Relaxed structures from a DFT study of a free-standing 4 nm thick (111) film of Ir (Fm-3m); 18 atomic layers

They can include metastable forms, forms that only their symmetry keeps from distorting, and reference structures, such as a clean host or a free molecule. Many lattices were held, and may come from another functional.

A film (18 Ir atoms), relaxed in PBEsol:
18
Lattice="2.724 0 0 1.362 2.3591 0 0 0 52.8" pbc="T T F"
Ir 2.724 1.573 7.684
Ir 1.362 0.786 9.842
Ir 0 0 12.04
Ir 2.724 1.573 14.252
Ir 1.362 0.786 16.461
Ir 0 0 18.67
Ir 2.724 1.573 20.879
Ir 1.362 0.786 23.086
Ir 0 0 25.297
Ir 2.724 1.573 27.503
Ir 1.362 0.786 29.714
Ir 0 0 31.921
Ir 2.724 1.573 34.13
Ir 1.362 0.786 36.339
Ir 0 0 38.548
Ir 2.724 1.573 40.76
Ir 1.362 0.786 42.958
Ir 0 0 45.116

A film (18 Ir atoms), relaxed in r2SCAN:
18
Lattice="2.724 0 0 1.362 2.3591 0 0 0 52.8" pbc="T T F"
Ir 2.724 1.573 7.55
Ir 1.362 0.786 9.723
Ir 0 0 11.936
Ir 2.724 1.573 14.169
Ir 1.362 0.786 16.393
Ir 0 0 18.619
Ir 2.724 1.573 20.84
Ir 1.362 0.786 23.064
Ir 0 0 25.288
Ir 2.724 1.573 27.512
Ir 1.362 0.786 29.736
Ir 0 0 31.96
Ir 2.724 1.573 34.181
Ir 1.362 0.786 36.407
Ir 0 0 38.631
Ir 2.724 1.573 40.864
Ir 1.362 0.786 43.077
Ir 0 0 45.25
